Relaxed structures from a DFT study of these cases:
- I in place of one Si atom in the top plane of the Si-terminated PtSi(011) surface; axes b < a < c
- I in place of one Si atom 3.1 Å below the Si-terminated PtSi(011) surface; axes b < a < c
- I in place of one Si atom 5.1 Å below the Si-terminated PtSi(011) surface; axes b < a < c

They can include metastable forms, forms that only their symmetry keeps from distorting, and reference structures, such as a clean host or a free molecule. Many lattices were held, and may come from another functional. Learned potentials proposed many of the starting structures, and made any amorphous part.

A slab (1 I, 32 Pt and 31 Si atoms), relaxed in rev-vdW-DF2 with the first 20 atoms held:
64
Lattice="8.9815 0 0 -1.863 8.7861 0 0 0 24.9" pbc="T T F"
Si 0.197 2.176 5.5
Si 5.962 3.749 5.5
Si 3.756 6.569 5.5
Si 0.54 8.143 5.5
Pt 2.426 1.629 6.359
Pt 6.959 1.682 6.359
Pt 5.985 6.022 6.359
Pt 1.537 6.075 6.359
Pt -0.69 4.241 6.709
Pt 3.758 4.189 6.709
Pt -1.664 8.582 6.709
Pt 2.869 8.634 6.709
Si 4.755 2.121 7.567
Si 1.539 3.695 7.567
Si -0.667 6.514 7.567
Si 5.098 8.088 7.567
Si 1.659 0.991 8.597
Si 7.425 2.565 8.597
Si 5.218 5.384 8.597
Si 2.002 6.958 8.597
Pt 3.852 0.463 9.532
Pt 8.399 0.517 9.523
Pt 2.972 4.904 9.499
Pt 7.421 4.865 9.523
Pt 5.192 3.041 9.774
Pt 0.727 3.069 9.808
Pt -0.234 7.439 9.792
Pt 4.283 7.465 9.788
Si 6.175 0.963 10.62
Si 0.744 5.349 10.609
Si 2.971 2.554 10.653
Si 6.532 6.964 10.661
Si 6.634 4.252 11.742
Si 3.42 5.832 11.72
Si -0.139 1.402 11.763
Si 1.178 8.629 11.753
Pt -0.149 3.693 12.636
Pt 4.4 3.757 12.551
Pt 3.417 8.112 12.571
Pt -1.025 8.152 12.684
Pt 2.151 1.908 12.835
Pt 6.623 1.881 12.8
Pt 1.19 6.255 12.769
Pt 5.722 6.325 12.866
Si 4.404 1.458 13.708
Si 2.133 4.177 13.694
Si -1.021 5.85 13.785
Si 5.681 8.565 13.781
Si 4.831 4.791 14.831
Si 7.963 3.2 14.916
Si 2.64 7.576 14.884
Si 1.141 0.259 15.195
Pt 5.663 2.644 15.548
Pt 0.404 6.988 15.499
Pt 1.282 2.705 15.615
Pt 2.611 5.238 15.747
Pt 4.854 7.137 15.674
Pt 3.471 0.865 15.805
Pt 7.928 0.955 15.761
Pt 7.097 5.235 15.895
Si 5.757 0.396 16.729
Si 3.535 3.167 16.732
Si 0.372 4.839 16.655
I 5.902 6.207 18.171

A slab (1 I, 32 Pt and 31 Si atoms), relaxed in rev-vdW-DF2 with the first 20 atoms held:
64
Lattice="8.9815 0 0 -1.863 8.7861 0 0 0 24.9" pbc="T T F"
Si 0.197 2.176 5.5
Si 5.962 3.749 5.5
Si 3.756 6.569 5.5
Si 0.54 8.143 5.5
Pt 2.426 1.629 6.359
Pt 6.959 1.682 6.359
Pt 5.985 6.022 6.359
Pt 1.537 6.075 6.359
Pt -0.69 4.241 6.709
Pt 3.758 4.189 6.709
Pt -1.664 8.582 6.709
Pt 2.869 8.634 6.709
Si 4.755 2.121 7.567
Si 1.539 3.695 7.567
Si -0.667 6.514 7.567
Si 5.098 8.088 7.567
Si 1.659 0.991 8.597
Si 7.425 2.565 8.597
Si 5.218 5.384 8.597
Si 2.002 6.958 8.597
Pt 3.856 0.465 9.514
Pt 8.397 0.519 9.505
Pt 2.977 4.911 9.509
Pt 7.427 4.858 9.507
Pt 5.195 3.041 9.794
Pt 0.728 3.069 9.801
Pt -0.229 7.438 9.797
Pt 4.283 7.476 9.803
Si 6.161 0.952 10.638
Si 2.972 2.557 10.636
Si 0.741 5.344 10.61
Si 6.533 6.954 10.625
Si -0.145 1.423 11.742
Si 6.628 4.242 11.729
Si 3.427 5.836 11.73
Si 1.22 8.642 11.752
Pt 4.401 3.765 12.603
Pt -1.006 8.16 12.635
Pt -0.159 3.71 12.651
Pt 3.426 8.112 12.678
Pt 2.143 1.924 12.805
Pt 6.624 1.888 12.818
Pt 1.2 6.266 12.767
Pt 5.735 6.314 12.798
Si 4.384 1.476 13.715
Si 2.123 4.173 13.711
Si -1.014 5.876 13.725
Si 5.743 8.58 13.732
Si 7.925 3.146 14.94
Si 4.757 4.722 14.901
Si 2.538 7.502 14.928
Si 1.118 0.221 15.118
Pt 0.321 6.94 15.53
Pt 4.801 7.1 15.47
Pt 1.246 2.65 15.592
Pt 5.623 2.585 15.654
Pt 7.014 5.21 15.747
Pt 3.429 0.821 15.79
Pt 7.934 0.899 15.769
Pt 2.533 5.184 15.81
Si 5.76 0.273 16.628
Si 3.458 3.11 16.747
Si 0.237 4.78 16.68
I 3.493 8.681 19.037

A slab (1 I, 32 Pt and 31 Si atoms), relaxed in rev-vdW-DF2 with the first 20 atoms held:
64
Lattice="8.9815 0 0 -1.863 8.7861 0 0 0 24.9" pbc="T T F"
Si 0.197 2.176 5.5
Si 5.962 3.749 5.5
Si 3.756 6.569 5.5
Si 0.54 8.143 5.5
Pt 2.426 1.629 6.359
Pt 6.959 1.682 6.359
Pt 5.985 6.022 6.359
Pt 1.537 6.075 6.359
Pt -0.69 4.241 6.709
Pt 3.758 4.189 6.709
Pt -1.664 8.582 6.709
Pt 2.869 8.634 6.709
Si 4.755 2.121 7.567
Si 1.539 3.695 7.567
Si -0.667 6.514 7.567
Si 5.098 8.088 7.567
Si 1.659 0.991 8.597
Si 7.425 2.565 8.597
Si 5.218 5.384 8.597
Si 2.002 6.958 8.597
Pt 3.852 0.465 9.538
Pt 8.398 0.518 9.515
Pt 2.973 4.905 9.506
Pt 7.414 4.863 9.519
Pt 5.178 3.04 9.804
Pt 0.726 3.069 9.806
Pt -0.22 7.434 9.759
Pt 4.287 7.459 9.791
Si 6.164 0.953 10.615
Si 0.747 5.349 10.615
Si 6.545 6.978 10.64
Si 2.963 2.558 10.663
Si 6.596 4.24 11.734
Si 3.406 5.816 11.736
Si -0.148 1.402 11.763
Si 1.166 8.638 11.768
Pt -0.165 3.688 12.618
Pt -1.074 8.092 12.578
Pt 3.424 8.113 12.587
Pt 4.364 3.764 12.66
Pt 2.114 1.897 12.816
Pt 6.581 1.891 12.785
Pt 1.196 6.281 12.785
Pt 5.693 6.318 12.807
Si 4.349 1.429 13.715
Si 2.065 4.147 13.741
Si -1.016 5.842 13.676
Si 5.737 8.624 13.7
Si 7.976 3.192 14.91
Si 4.785 4.811 14.919
Si 2.564 7.587 14.874
Pt 5.658 2.661 15.522
Pt 0.312 6.994 15.514
Pt 4.854 7.153 15.608
Pt 1.211 2.722 15.692
Pt 3.4 0.795 15.772
Pt 7.897 0.933 15.79
Pt 2.572 5.278 15.766
Pt 7.03 5.307 15.783
Si 7.244 7.794 16.216
Si 3.46 3.085 16.618
Si 5.655 0.397 16.664
Si 0.311 4.777 16.661
I 3.797 3.621 19.014

A slab (1 I, 32 Pt and 31 Si atoms), relaxed in rev-vdW-DF2 with the first 20 atoms held:
64
Lattice="8.9815 0 0 -1.863 8.7861 0 0 0 24.9" pbc="T T F"
Si 0.197 2.176 5.5
Si 5.962 3.749 5.5
Si 3.756 6.569 5.5
Si 0.54 8.143 5.5
Pt 2.426 1.629 6.359
Pt 6.959 1.682 6.359
Pt 5.985 6.022 6.359
Pt 1.537 6.075 6.359
Pt -0.69 4.241 6.709
Pt 3.758 4.189 6.709
Pt -1.664 8.582 6.709
Pt 2.869 8.634 6.709
Si 4.755 2.121 7.567
Si 1.539 3.695 7.567
Si -0.667 6.514 7.567
Si 5.098 8.088 7.567
Si 1.659 0.991 8.597
Si 7.425 2.565 8.597
Si 5.218 5.384 8.597
Si 2.002 6.958 8.597
Pt 3.853 0.466 9.549
Pt 8.392 0.523 9.525
Pt 2.98 4.898 9.497
Pt 7.411 4.858 9.528
Pt -0.226 7.441 9.741
Pt 5.183 3.035 9.796
Pt 0.722 3.065 9.805
Pt 4.287 7.466 9.81
Si 6.165 0.962 10.636
Si 0.745 5.348 10.578
Si 2.964 2.563 10.672
Si 6.545 6.97 10.652
Si 6.602 4.229 11.74
Si 3.425 5.829 11.724
Si -0.149 1.41 11.782
Si 1.162 8.658 11.774
Pt -1.077 8.081 12.544
Pt -0.167 3.693 12.64
Pt 3.411 8.122 12.613
Pt 4.373 3.773 12.657
Pt 1.206 6.272 12.71
Pt 2.122 1.917 12.827
Pt 6.564 1.882 12.82
Pt 5.698 6.304 12.855
Si 2.117 4.199 13.734
Si -1.004 5.838 13.679
Si 5.734 8.61 13.69
Si 4.319 1.448 13.788
Si 7.974 3.238 14.937
Si 4.828 4.855 14.934
Si 2.619 7.632 14.898
Pt 0.362 6.977 15.383
Pt 5.683 2.695 15.589
Pt 1.256 2.752 15.551
Pt 7.945 0.954 15.725
Pt 4.887 7.203 15.693
Pt 2.613 5.336 15.796
Pt 7.075 5.354 15.839
Pt 3.426 0.835 15.902
Si -1.628 7.846 16.285
Si 5.749 0.429 16.687
Si 3.469 3.217 16.669
Si 0.367 4.809 16.676
I 1.82 0.129 18.258

A slab (1 I, 32 Pt and 31 Si atoms), relaxed in rev-vdW-DF2 with the first 20 atoms held:
64
Lattice="8.9815 0 0 -1.863 8.7861 0 0 0 24.9" pbc="T T F"
Si 0.197 2.176 5.5
Si 5.962 3.749 5.5
Si 3.756 6.569 5.5
Si 0.54 8.143 5.5
Pt 2.426 1.629 6.359
Pt 6.959 1.682 6.359
Pt 5.985 6.022 6.359
Pt 1.537 6.075 6.359
Pt -0.69 4.241 6.709
Pt 3.758 4.189 6.709
Pt -1.664 8.582 6.709
Pt 2.869 8.634 6.709
Si 4.755 2.121 7.567
Si 1.539 3.695 7.567
Si -0.667 6.514 7.567
Si 5.098 8.088 7.567
Si 1.659 0.991 8.597
Si 7.425 2.565 8.597
Si 5.218 5.384 8.597
Si 2.002 6.958 8.597
Pt 8.404 0.487 9.452
Pt 2.948 4.919 9.479
Pt 7.405 4.853 9.519
Pt 3.861 0.452 9.553
Pt 5.164 3.04 9.779
Pt 0.726 3.069 9.807
Pt -0.234 7.417 9.817
Pt 4.291 7.45 9.835
Si 6.165 0.939 10.615
Si 2.975 2.565 10.698
Si 0.721 5.331 10.661
Si 6.525 6.942 10.706
Si -0.072 1.407 11.652
Si 6.623 4.276 11.736
Si 3.374 5.837 11.704
Si 1.166 8.562 11.749
Pt 4.345 3.885 12.569
Pt -1.058 8.082 12.646
Pt 6.857 1.913 12.681
Pt -0.145 3.785 12.686
Pt 1.995 1.841 12.801
Pt 3.351 7.935 12.757
Pt 1.165 6.216 12.861
Pt 5.745 6.295 12.937
Si 2.103 4.113 13.773
Si -1.037 5.81 13.836
Si 5.667 8.576 13.763
I 4.522 1.54 13.987
Si 1.203 0.291 14.996
Si 7.858 3.012 14.974
Si 4.762 4.655 15.055
Si 2.493 7.44 15.125
Pt 1.229 2.58 15.696
Pt 0.222 6.919 15.705
Pt 4.797 7.009 15.737
Pt 7.892 0.768 15.922
Pt 2.474 5.122 15.906
Pt 7.001 5.151 15.93
Pt 5.694 2.626 16.302
Pt 3.342 0.69 16.389
Si 0.233 4.581 16.827
Si 5.683 0.205 16.942
Si 7.028 7.473 16.864
Si 3.379 3.087 16.966

A slab (1 I, 32 Pt and 31 Si atoms), relaxed in rev-vdW-DF2 with the first 20 atoms held:
64
Lattice="8.9815 0 0 -1.863 8.7861 0 0 0 24.9" pbc="T T F"
Si 0.197 2.176 5.5
Si 5.962 3.749 5.5
Si 3.756 6.569 5.5
Si 0.54 8.143 5.5
Pt 2.426 1.629 6.359
Pt 6.959 1.682 6.359
Pt 5.985 6.022 6.359
Pt 1.537 6.075 6.359
Pt -0.69 4.241 6.709
Pt 3.758 4.189 6.709
Pt -1.664 8.582 6.709
Pt 2.869 8.634 6.709
Si 4.755 2.121 7.567
Si 1.539 3.695 7.567
Si -0.667 6.514 7.567
Si 5.098 8.088 7.567
Si 1.659 0.991 8.597
Si 7.425 2.565 8.597
Si 5.218 5.384 8.597
Si 2.002 6.958 8.597
Pt 3.942 0.638 9.343
Pt 7.403 4.845 9.553
Pt 2.992 4.954 9.608
Pt 8.423 0.517 9.661
Pt -0.24 7.369 9.664
Pt 0.726 3.091 9.776
Pt 4.264 7.527 9.793
Pt 5.238 3.081 9.894
Si 2.974 2.638 10.631
Si 6.514 6.973 10.629
Si 6.171 0.967 10.74
Si 0.733 5.312 10.772
Si 6.587 4.222 11.776
Si 3.456 5.861 11.835
I 0.972 8.454 11.801
Si -0.186 1.34 11.943
Pt -0.207 3.698 12.648
Pt 2.135 2.031 12.838
Pt 4.384 3.807 12.805
Pt 5.783 6.296 12.791
Pt 3.537 8.128 12.843
Pt 6.587 1.918 12.964
Pt 1.312 6.075 13.119
Pt -1.274 8.285 13.389
Si 4.384 1.536 13.931
Si -1.048 5.795 13.864
Si 2.118 4.058 13.987
Si 5.506 8.57 14.098
Si 7.968 3.136 15.052
Si 4.756 4.763 15.057
Si 2.545 7.566 15.084
Si 1.179 0.43 15.479
Pt 0.245 6.987 15.703
Pt 5.683 2.637 15.81
Pt 1.267 2.752 15.937
Pt 4.808 7.062 15.91
Pt 3.466 0.897 16.032
Pt 6.99 5.232 15.971
Pt 2.505 5.269 16.005
Pt 7.863 0.906 16.167
Si 3.558 3.225 16.991
Si 0.236 4.791 16.977
Si 7.028 7.486 17.01
Si 5.645 0.35 17.058
